Relaxed structures: P4/mbm KAlF4(102) on P42/mnm SnO2(101)

1 cell of KAlF4(102) on 2 of SnO2(101), with [010] along [010]; the film is strained by −2.0% and −4.6% in the plane and +3.4% along its normal. The learned potential PET-MAD placed the film on the substrate, for up to three pairs of terminations. DFT then relaxed up to 6 Å on each side of the interface, with the rest of the substrate held and the rest of the film rigid, and the same atoms of each slab alone.

The interface (14 Al, 56 F, 14 K, 56 O and 28 Sn atoms), relaxed in r2SCAN+rVV10:
168
Lattice="4.7519 0 0 0 11.4633 0 0 0 51.84" pbc="T T F"
O 0.876 0.989 6.539
O 1.494 3.851 6.538
O 0.876 6.72 6.539
O 1.494 9.583 6.538
Sn 2.195 2.227 7.411
Sn 0.182 5.092 7.412
Sn 2.195 7.959 7.411
Sn 0.182 10.824 7.412
O 3.286 0.513 8.11
O 3.84 3.379 8.112
O 3.286 6.245 8.11
O 3.84 9.11 8.112
O 1.455 2.027 9.293
O 0.92 4.892 9.294
O 1.455 7.759 9.293
O 0.92 10.623 9.294
Sn 2.407 0.357 10.019
Sn 4.72 3.222 10.019
Sn 2.407 6.088 10.019
Sn 4.72 8.953 10.019
O 3.825 1.568 10.84
O 3.3 4.433 10.838
O 3.825 7.3 10.84
O 3.3 10.165 10.838
O 1.452 0.232 11.867
O 0.923 3.098 11.867
O 1.452 5.964 11.867
O 0.923 8.829 11.867
Sn 0 1.436 12.679
Sn 2.376 4.302 12.679
Sn 0 7.168 12.679
Sn 2.376 10.034 12.679
O 3.3 2.64 13.491
O 3.828 5.506 13.491
O 3.3 8.372 13.491
O 3.828 11.238 13.491
O 0.923 1.306 14.524
O 1.452 4.172 14.524
O 0.923 7.037 14.524
O 1.452 9.903 14.524
Sn 2.376 2.51 15.336
Sn 0 5.376 15.336
Sn 2.376 8.242 15.336
Sn 0 11.107 15.336
O 3.3 0.848 16.148
O 3.828 3.714 16.148
O 3.3 6.58 16.148
O 3.828 9.446 16.148
O 1.452 2.38 17.181
O 0.923 5.246 17.181
O 1.452 8.111 17.181
O 0.923 10.977 17.181
Sn 2.376 0.718 17.993
Sn 0 3.584 17.993
Sn 2.376 6.45 17.993
Sn 0 9.316 17.993
O 3.828 1.922 18.805
O 3.3 4.788 18.805
O 3.828 7.654 18.805
O 3.3 10.52 18.805
O 1.444 0.582 19.837
O 0.902 3.44 19.84
O 1.446 6.32 19.82
O 0.941 9.203 19.831
Sn 2.339 4.65 20.62
Sn 0.047 7.551 20.627
Sn 0.007 1.76 20.668
Sn 2.356 10.421 20.683
O 3.811 5.892 21.326
O 3.261 2.962 21.354
O 3.318 8.739 21.377
O 3.792 0.144 21.529
O 0.911 1.612 22.538
O 1.467 4.542 22.498
O 0.922 7.382 22.543
O 1.43 10.204 22.566
Sn 2.476 2.797 23.218
Sn 4.593 5.663 23.153
Sn 2.565 8.543 23.232
Sn 4.654 11.41 23.441
O 3.853 4.049 23.946
O 3.299 6.915 24.109
O 3.778 9.787 24.213
O 3.288 1.244 24.295
F 1.508 2.787 25.013
F 1.014 0.233 25.198
Al 2.289 1.392 25.929
K 2.613 5.124 25.897
F 0.291 4.51 26.437
F 3.382 2.647 26.738
F 2.899 0.122 26.944
F 1.054 1.959 27.253
K 2.514 9.053 27.504
Al 4.715 3.425 27.734
F 1.973 6.62 27.676
F 3.649 4.841 28.435
F 1.328 4.177 28.688
F 0.065 8.862 28.858
K 4.602 0.003 29.105
Al 2.242 5.727 29.148
F 4.274 2.517 29.161
F 0.738 6.482 29.791
F 3.148 7.206 29.778
F 2.194 11.113 30.279
Al 4.66 7.962 30.395
K 2.205 2.291 30.619
F 2.457 4.984 30.731
F 1.409 8.774 30.975
F 3.766 9.377 31.142
F 4.664 1.71 31.65
K 4.638 4.412 31.793
Al 2.261 10.141 31.793
F 4.598 7.118 31.959
F 0.736 10.88 32.327
F 3.112 0.018 32.608
F 2.221 3.783 32.976
Al 4.637 0.758 33.142
K 2.262 6.491 33.145
F 2.302 9.196 33.306
F 1.409 1.5 33.673
F 3.786 2.099 33.956
F 4.677 5.86 34.324
Al 2.261 2.838 34.491
K 4.638 8.572 34.491
F 4.598 11.278 34.657
F 0.736 3.577 35.025
F 3.112 4.178 35.307
F 2.221 7.943 35.675
Al 4.637 4.918 35.84
K 2.262 10.651 35.843
F 2.302 1.892 36.004
F 1.409 5.66 36.371
F 3.786 6.259 36.654
F 4.677 10.02 37.022
K 4.638 1.269 37.189
Al 2.261 6.998 37.189
F 4.598 3.975 37.355
F 0.736 7.737 37.723
F 3.112 8.338 38.005
F 2.221 0.64 38.373
K 2.262 3.347 38.541
Al 4.637 9.078 38.538
F 2.302 6.053 38.702
F 1.393 9.854 39.141
F 3.788 10.44 39.36
F 0.068 2.769 39.764
K 4.58 5.415 39.777
Al 2.277 11.231 39.95
F 4.604 8.095 40.025
F 0.774 0.51 40.613
F 3.14 1.179 40.666
F 2.071 4.886 40.872
K 2.272 7.684 40.911
Al 4.643 1.937 41.328
F 2.388 10.264 41.441
F 3.761 3.414 41.936
F 1.367 2.732 42.018
Al 2.255 4.253 42.49
F 0.768 7.533 42.846
K 4.629 10.015 42.815
F 4.437 1.118 42.877
F 3.209 5.815 42.855
F 0.761 5.08 43.049
Al 4.511 6.55 43.835
F 2.494 3.625 44.114
F 3.581 7.927 44.275
K 0.082 3.07 44.732
F 4.706 5.738 45.303

The strained slab of P4/mbm KAlF4(102) alone (14 Al, 56 F and 14 K atoms), relaxed in r2SCAN+rVV10:
84
Lattice="4.7519 0 0 0 11.4633 0 0 0 33.6" pbc="T T F"
F 2.319 2.017 6.692
K 2.473 4.664 7.211
F 1.175 11.307 7.746
F 0.131 4.105 7.852
Al 2.118 1.22 8.162
F 3.131 2.689 8.945
F 3.157 0.242 9.118
F 2.052 6.656 9.083
F 0.834 1.953 9.155
K 2.29 9.24 9.228
Al 4.627 3.523 9.482
F 3.739 5.046 9.937
F 1.382 4.36 10.036
F 0.01 8.987 10.527
Al 2.263 5.844 10.624
K 4.647 0.108 11.057
F 4.445 2.91 11.116
F 0.763 6.603 11.297
F 3.149 7.274 11.342
F 2.225 11.148 11.932
Al 4.651 8.011 12.01
K 2.201 2.377 12.186
F 2.445 5.022 12.196
F 1.409 8.804 12.597
F 3.765 9.389 12.818
F 4.674 1.722 13.289
K 4.636 4.435 13.419
Al 2.258 10.164 13.418
F 4.595 7.141 13.585
F 0.734 10.903 13.953
F 3.11 0.041 14.234
F 2.219 3.806 14.602
Al 4.634 0.781 14.768
K 2.259 6.514 14.771
F 2.299 9.219 14.932
F 1.406 1.522 15.299
F 3.783 2.122 15.581
F 4.675 5.883 15.95
Al 2.258 2.861 16.116
K 4.636 8.595 16.117
F 4.595 11.301 16.283
F 0.734 3.6 16.651
F 3.11 4.201 16.932
F 2.219 7.966 17.3
Al 4.634 4.941 17.466
K 2.259 10.674 17.469
F 2.299 1.915 17.63
F 1.406 5.682 17.997
F 3.783 6.282 18.279
F 4.675 10.043 18.648
K 4.636 1.292 18.815
Al 2.258 7.021 18.814
F 4.595 3.998 18.981
F 0.734 7.76 19.349
F 3.11 8.361 19.63
F 2.219 0.662 19.998
K 2.259 3.37 20.167
Al 4.634 9.101 20.164
F 2.299 6.075 20.328
F 1.39 9.877 20.767
F 3.785 10.463 20.985
F 0.066 2.792 21.39
K 4.578 5.438 21.402
Al 2.274 11.254 21.575
F 4.601 8.118 21.65
F 0.771 0.533 22.238
F 3.137 1.202 22.291
F 2.068 4.909 22.498
K 2.269 7.707 22.537
Al 4.64 1.96 22.954
F 2.385 10.287 23.067
F 1.364 2.754 23.643
F 3.758 3.437 23.562
Al 2.252 4.275 24.116
K 4.626 10.038 24.44
F 4.434 1.141 24.503
F 3.207 5.838 24.481
F 0.765 7.556 24.471
F 0.758 5.103 24.675
Al 4.508 6.573 25.46
F 2.492 3.648 25.739
F 3.578 7.95 25.9
K 0.079 3.093 26.358
F 4.703 5.761 26.929

The interface (14 Al, 56 F, 14 K, 56 O and 28 Sn atoms), relaxed in r2SCAN+rVV10:
168
Lattice="4.7519 0 0 0 11.4633 0 0 0 53.76" pbc="T T F"
O 0.876 0.989 7.454
O 1.494 3.851 7.453
O 0.876 6.72 7.454
O 1.494 9.583 7.453
Sn 2.195 2.227 8.326
Sn 0.182 5.092 8.327
Sn 2.195 7.959 8.326
Sn 0.182 10.824 8.327
O 3.286 0.513 9.025
O 3.84 3.379 9.027
O 3.286 6.245 9.025
O 3.84 9.11 9.027
O 1.455 2.027 10.208
O 0.92 4.892 10.209
O 1.455 7.759 10.208
O 0.92 10.623 10.209
Sn 2.407 0.357 10.934
Sn 4.72 3.222 10.934
Sn 2.407 6.088 10.934
Sn 4.72 8.953 10.934
O 3.825 1.568 11.755
O 3.3 4.433 11.753
O 3.825 7.3 11.755
O 3.3 10.165 11.753
O 1.452 0.232 12.782
O 0.923 3.098 12.782
O 1.452 5.964 12.782
O 0.923 8.829 12.782
Sn 0 1.436 13.594
Sn 2.376 4.302 13.594
Sn 0 7.168 13.594
Sn 2.376 10.034 13.594
O 3.3 2.64 14.406
O 3.828 5.506 14.406
O 3.3 8.372 14.406
O 3.828 11.238 14.406
O 0.923 1.306 15.439
O 1.452 4.172 15.439
O 0.923 7.037 15.439
O 1.452 9.903 15.439
Sn 2.376 2.51 16.251
Sn 0 5.376 16.251
Sn 2.376 8.242 16.251
Sn 0 11.107 16.251
O 3.3 0.848 17.063
O 3.828 3.714 17.063
O 3.3 6.58 17.063
O 3.828 9.446 17.063
O 1.452 2.38 18.096
O 0.923 5.246 18.096
O 1.452 8.111 18.096
O 0.923 10.977 18.096
Sn 2.376 0.718 18.908
Sn 0 3.584 18.908
Sn 2.376 6.45 18.908
Sn 0 9.316 18.908
O 3.828 1.922 19.72
O 3.3 4.788 19.72
O 3.828 7.654 19.72
O 3.3 10.52 19.72
O 1.436 0.608 20.748
O 0.929 9.186 20.735
O 0.929 3.451 20.755
O 1.477 6.308 20.758
Sn 0.037 7.515 21.535
Sn 2.328 10.417 21.542
Sn 0.018 1.823 21.596
Sn 2.371 4.626 21.583
O 3.313 8.754 22.238
O 3.813 0.138 22.291
O 3.869 5.827 22.272
O 3.326 3.002 22.435
O 0.902 7.413 23.42
O 0.936 1.614 23.486
O 1.474 4.486 23.457
O 1.456 10.249 23.459
Sn 4.654 5.663 24.138
Sn 2.535 8.527 24.066
Sn 4.559 11.41 24.148
Sn 2.472 2.813 24.352
O 3.262 6.908 24.867
O 3.83 9.777 25.02
O 3.331 1.181 25.12
O 3.878 4.074 25.178
F 0.837 5.668 25.957
F 1.407 3.15 26.141
Al 0.062 4.239 26.845
K 4.543 7.993 26.79
F 3.559 5.351 27.536
F 2.099 7.411 27.465
F 4.296 2.925 27.863
F 1.147 4.963 28.263
K 4.68 0.422 28.524
F 0.407 9.438 28.645
Al 2.455 6.248 28.684
F 3.914 7.271 29.204
F 2.371 0.232 29.79
F 1.5 7.32 29.876
K 2.453 2.788 30.011
F 2.816 5.233 30.063
Al 0.116 8.522 30.097
F 3.341 9.46 30.447
F 0.962 9.87 30.966
F 0.064 2.441 31.189
Al 2.458 10.765 31.319
K 0.203 5.084 31.486
F 4.685 7.737 31.662
F 3.973 0.15 31.811
F 1.602 0.69 32.128
F 2.54 4.497 32.566
Al 0.107 1.465 32.708
K 2.484 7.199 32.709
F 2.444 9.905 32.875
F 3.334 2.204 33.243
F 0.958 2.805 33.524
F 0.067 6.57 33.892
Al 2.483 3.545 34.058
K 0.108 9.278 34.061
F 0.148 0.519 34.222
F 4.007 4.287 34.589
F 1.632 4.886 34.871
F 2.523 8.647 35.24
Al 0.107 5.625 35.407
K 2.484 11.359 35.407
F 2.444 2.602 35.573
F 3.334 6.364 35.941
F 0.958 6.965 36.222
F 0.067 10.73 36.59
K 0.108 1.974 36.759
Al 2.483 7.705 36.756
F 0.148 4.679 36.92
F 4.007 8.447 37.287
F 1.632 9.046 37.569
F 2.523 1.344 37.938
K 2.484 4.056 38.105
Al 0.107 9.785 38.105
F 2.444 6.762 38.271
F 3.334 10.524 38.639
F 0.958 11.125 38.92
F 0.067 3.426 39.288
Al 2.483 0.402 39.454
K 0.108 6.134 39.457
F 0.148 8.839 39.618
F 3.999 1.186 40.012
F 1.639 1.774 40.282
F 2.526 5.587 40.715
Al 0.116 2.534 40.849
K 2.49 8.244 40.882
F 2.454 10.919 40.93
F 3.373 3.31 41.453
F 0.974 3.897 41.647
K 0.134 10.406 41.884
F 0.074 7.768 42.013
F 0.18 1.528 42.334
Al 2.476 4.684 42.26
F 3.954 5.536 42.824
F 1.597 6.111 43.023
F 2.58 9.866 43.213
K 2.5 1.201 43.554
Al 0.081 6.93 43.557
F 2.399 3.79 43.771
F 3.281 7.707 44.046
F 0.832 8.465 44.347
Al 2.42 9.129 44.811
F 0.179 6.098 45.101
F 2.549 10.707 45.451
K 2.54 5.667 45.778
F 2.542 8.289 46.303

The strained slab of P4/mbm KAlF4(102) alone (14 Al, 56 F and 14 K atoms), relaxed in r2SCAN+rVV10:
84
Lattice="4.7519 0 0 0 11.4633 0 0 0 33.6" pbc="T T F"
F 0.157 4.804 6.649
K 0.304 7.451 7.169
F 3.76 2.634 7.697
F 2.714 6.898 7.812
Al 4.703 4.008 8.119
F 0.962 5.477 8.902
F 4.638 9.442 9.043
F 0.979 3.029 9.084
F 3.415 4.741 9.106
K 0.117 0.562 9.187
Al 2.459 6.311 9.441
F 1.572 7.832 9.902
F 3.966 7.146 9.996
F 2.592 0.31 10.487
Al 0.095 8.629 10.585
K 2.485 2.897 11.01
F 2.279 5.691 11.073
F 3.347 9.39 11.256
F 0.982 10.059 11.305
F 0.061 2.471 11.893
Al 2.484 10.797 11.97
K 0.039 5.161 12.154
F 0.277 7.807 12.157
F 3.994 0.128 12.556
F 1.599 0.711 12.779
F 2.509 4.508 13.25
Al 0.093 1.486 13.379
K 2.47 7.221 13.379
F 2.43 9.927 13.545
F 3.32 2.226 13.913
F 0.944 2.827 14.194
F 0.053 6.591 14.562
Al 2.468 3.567 14.728
K 0.094 9.299 14.731
F 0.133 0.541 14.892
F 3.993 4.308 15.259
F 1.617 4.907 15.541
F 2.509 8.669 15.91
Al 0.093 5.646 16.077
K 2.47 11.381 16.077
F 2.43 2.624 16.243
F 3.32 6.386 16.611
F 0.944 6.987 16.892
F 0.053 10.751 17.26
K 0.094 1.996 17.429
Al 2.468 7.727 17.426
F 0.133 4.701 17.59
F 3.993 8.468 17.957
F 1.617 9.067 18.239
F 2.509 1.365 18.608
K 2.47 4.078 18.775
Al 0.093 9.806 18.775
F 2.43 6.783 18.941
F 3.32 10.546 19.309
F 0.944 11.146 19.591
F 0.053 3.448 19.959
Al 2.468 0.423 20.124
K 0.094 6.156 20.127
F 0.133 8.861 20.288
F 3.985 1.208 20.683
F 1.625 1.796 20.952
F 2.512 5.609 21.386
Al 0.102 2.555 21.519
K 2.475 8.266 21.552
F 2.439 10.941 21.6
F 3.358 3.332 22.123
F 0.959 3.919 22.318
K 0.119 10.428 22.555
F 0.06 7.79 22.683
Al 2.462 4.705 22.931
F 0.166 1.55 23.005
F 3.94 5.558 23.494
F 1.583 6.133 23.694
F 2.565 9.887 23.884
K 2.486 1.223 24.224
Al 0.067 6.952 24.228
F 2.385 3.811 24.442
F 3.267 7.729 24.716
F 0.817 8.487 25.017
Al 2.405 9.15 25.481
F 0.165 6.119 25.771
F 2.535 10.729 26.121
K 2.526 5.689 26.449
F 2.527 8.31 26.974
